Relaxed crystal structures

RbInW2O8 (P-3m1), relaxed in r2SCAN:
{"group": "P-3m1", "cell": {"a": 5.875, "c": 7.582}, "sites": [["Rb", "1a", 0, 0, 0], ["In", "1b", 0, 0, 0.5], ["W", "2d", "1/3", "2/3", 0.2563], ["O", "2d", "1/3", "2/3", 0.0271], ["O", "6i", 0.1664, 0.8336, 0.3297]]}

RbSiHF6 (P1), relaxed in r2SCAN:
{"group": "P1", "cell": {"a": 5.027, "b": 5.18, "c": 4.906, "alpha": 85.97, "beta": 106.61, "gamma": 99.5}, "sites": [["Rb", "1a", 0.5, 0.5, 0.51], ["Si", "1a", 0.0023, -0.0047, 1.0012], ["H", "1a", 0.995, 0.0081, 0.4949], ["F", "1a", 0.143, 0.2928, 0.9178], ["F", "1a", 0.8583, 0.705, 0.1], ["F", "1a", 0.3118, 0.9451, 0.2107], ["F", "1a", 0.6892, 0.0532, 0.8075], ["F", "1a", 0.9425, 0.1354, 0.3129], ["F", "1a", 0.0567, 0.8637, 0.7053]]}
